Relaxed structures from a DFT study of the aqueous equilibrium [Cu(H2O)6]²⁺ + C2H4NO2⁻ ⇌ [Cu(C2H4NO2)(H2O)3]⁺ + 3 H2O; ligand, in any protonation state: acetohydroxamate

They can include metastable forms and fragments. Learned potentials proposed many of the starting structures.

A dissolved species (2 C, 1 Cu, 10 H, 1 N and 5 O atoms, charge +1, doublet), relaxed in B3LYP-D4 in a continuum of water:
19
pbc="F F F"
Cu -0.551 -0.887 -0.145
C 2.691 1.694 0.115
C 1.55 0.746 0.279
O 0.901 0.301 -0.734
N 1.186 0.346 1.479
O 0.153 -0.531 1.623
H 2.335 2.598 -0.401
H 3.131 1.971 1.082
H 3.46 1.223 -0.517
O -2.293 0.641 -0.212
O -1.74 -2.371 0.555
O -0.934 -1.507 -2.031
H 1.65 0.645 2.338
H -2.394 1.07 0.653
H -2.091 1.37 -0.821
H -2.624 -2.405 0.152
H -1.893 -2.319 1.514
H -0.669 -0.869 -2.715
H -1.866 -1.716 -2.216

A dissolved species (2 C, 1 Cu, 12 H, 1 N and 6 O atoms, charge +1, doublet), relaxed in B3LYP-D4 in a continuum of water:
22
pbc="F F F"
Cu -0.14 -0.105 0.892
C 0.824 0.405 -3.128
C 0.25 0.313 -1.752
O 0.947 -0.115 -0.766
N -0.997 0.674 -1.533
O -1.531 0.591 -0.281
H 1.704 1.066 -3.107
H 1.159 -0.595 -3.444
H 0.092 0.791 -3.85
O 1.411 -0.8 2.018
O -1.322 -0.074 2.568
O -0.883 -2.403 0.675
O 0.547 2.102 1.615
H -1.614 1.024 -2.266
H 2.092 -1.246 1.487
H 1.139 -1.448 2.69
H -2.158 -0.554 2.45
H -1.575 0.831 2.819
H -1.553 -2.434 -0.027
H -0.165 -2.967 0.346
H 0.259 2.761 0.963
H 1.514 2.182 1.629

A dissolved species (2 C, 1 Cu, 14 H, 1 N and 7 O atoms, charge +1, doublet), relaxed in B3LYP-D4 in a continuum of water:
25
pbc="F F F"
Cu -1.187 -0.145 -0.208
C 3.509 0.475 0.759
C 2.061 0.222 1.073
O 1.691 -0.786 1.719
N 1.188 1.13 0.61
O -0.133 1.067 0.86
H 4.075 0.511 1.703
H 3.665 1.411 0.206
H 3.895 -0.368 0.167
O 0.48 -0.902 -1.661
O -2.994 0.481 1.126
O -1.632 1.354 -1.643
O -2.516 -1.374 -1.188
O -0.706 -1.744 1.085
H 0.169 -1.428 1.451
H 1.509 1.926 0.058
H 0.968 -1.64 -1.262
H 1.158 -0.23 -1.832
H -3.769 0.74 0.602
H -2.781 1.267 1.653
H -1.267 1.154 -2.521
H -1.222 2.197 -1.387
H -2.317 -2.316 -1.055
H -2.526 -1.249 -2.152
H -1.318 -1.755 1.838

A dissolved species (2 C, 1 Cu, 8 H, 1 N and 4 O atoms, charge +1, doublet), relaxed in B3LYP-D4 in a continuum of water:
16
pbc="F F F"
Cu -0.509 -0.777 0.764
C 1.089 1.741 -2.096
C 0.642 0.987 -0.89
O -0.132 -0.036 -0.99
N 1.028 1.35 0.312
O 0.605 0.645 1.399
H 1.625 1.054 -2.769
H 0.204 2.119 -2.631
H 1.744 2.58 -1.828
O -1.595 -2.274 0.022
O -0.898 -1.427 2.611
H -0.882 -2.393 2.73
H -1.833 -2.17 -0.915
H 1.643 2.144 0.498
H -0.308 -1.063 3.294
H -2.423 -2.481 0.49

A dissolved species with 12 outer waters (2 C, 1 Cu, 36 H, 1 N and 18 O atoms, charge +1, doublet), relaxed in B3LYP-D4 in a continuum of water:
58
pbc="F F F"
Cu 0.392 -0.384 0.438
C 1.507 -0.694 -3.59
C 0.858 -0.604 -2.251
O 1.533 -0.711 -1.171
N -0.44 -0.407 -2.16
O -1.029 -0.339 -0.931
H 2.27 0.095 -3.668
H 2.012 -1.668 -3.677
H 0.778 -0.583 -4.403
O 1.887 -0.826 1.715
O -0.868 -0.506 1.962
O -0.267 -3.986 0.248
O 0.842 1.87 0.329
H -1.057 -0.314 -2.967
H 2.752 -0.776 1.237
H 1.754 -1.78 2.008
H -1.839 -0.473 1.739
H -0.727 0.196 2.662
H -1.101 -3.486 0.061
H 0.251 -3.918 -0.568
H 0.82 2.17 -0.616
H 1.761 2.054 0.645
O -1.979 2.984 -2.694
H -2.354 2.603 -1.861
H -2.291 3.901 -2.718
O 3.952 -0.281 0.03
H 4.742 -0.8 -0.18
H 3.305 -0.45 -0.689
O -2.519 -2.509 -0.315
H -3.015 -2.855 -1.092
H -1.993 -1.738 -0.646
O -3.959 -3.536 -2.452
H -3.401 -3.987 -3.105
H -4.429 -2.858 -2.964
O 1.286 -3.29 2.376
H 2.016 -3.928 2.39
H 0.713 -3.563 1.612
O 3.402 2.209 1.254
H 3.751 1.391 0.843
H 3.161 1.939 2.166
O -0.531 1.449 3.746
H 0.451 1.474 3.792
H -0.782 2.16 3.114
O -2.743 1.691 -0.382
H -2.297 2.223 0.317
H -2.084 0.991 -0.614
O 0.716 2.716 -2.254
H 1.129 3.587 -2.349
H -0.245 2.864 -2.447
O -3.5 -0.482 1.341
H -3.394 -1.255 0.742
H -3.477 0.297 0.747
O 2.236 1.158 3.595
H 2.725 0.878 4.384
H 2.119 0.346 3.048
O -1.223 3.033 1.569
H -0.398 2.709 1.113
H -1.179 4.001 1.541

A dissolved species with 12 outer waters (2 C, 1 Cu, 34 H, 1 N and 17 O atoms, charge +1, doublet), relaxed in B3LYP-D4 in a continuum of water:
55
pbc="F F F"
Cu 0.484 0.048 -1.396
C 2.892 3.35 -0.507
C 2.077 2.102 -0.567
O 1.507 1.733 -1.656
N 1.936 1.359 0.506
O 1.171 0.224 0.431
H 2.253 4.206 -0.772
H 3.321 3.507 0.492
H 3.701 3.288 -1.251
O -1.492 1.195 -1.288
O -0.063 -1.854 -1.176
O 0.131 -0.186 -3.377
H 2.38 1.538 1.433
H -1.5 1.891 -0.591
H -2.275 0.628 -1.112
H -0.856 -2.022 -1.749
H -0.252 -2.212 -0.269
H 0.078 0.711 -3.796
H -0.747 -0.624 -3.468
O 1.742 -1.668 2.298
H 1.453 -1.183 3.102
H 1.622 -0.997 1.579
O 4.425 -0.936 2.695
H 4.912 -0.998 1.86
H 3.545 -1.338 2.507
O -0.472 -2.865 1.291
H 0.34 -2.547 1.767
H -0.465 -3.833 1.348
O -3.146 -3.825 -4.371
H -4.014 -3.629 -4.759
H -3.291 -4.628 -3.846
O -3.552 -0.608 -0.854
H -4.479 -0.331 -0.825
H -3.325 -0.914 0.06
O 3.061 1.504 3.072
H 2.306 1.136 3.582
H 3.663 0.734 2.965
O -1.369 3.047 0.772
H -2.209 3.469 1.004
H -1.265 2.299 1.411
O -2.657 -1.293 1.632
H -3.265 -1.614 2.315
H -1.932 -1.964 1.573
O 0.342 2.431 -4.062
H 0.895 2.474 -3.254
H 0.943 2.634 -4.795
O 0.853 0.193 4.201
H 0.485 0.158 5.097
H 0.105 0.435 3.597
O -0.864 0.765 2.184
H -1.578 0.098 2.058
H -0.176 0.516 1.517
O -2.097 -1.735 -2.915
H -2.513 -2.481 -3.408
H -2.769 -1.386 -2.287
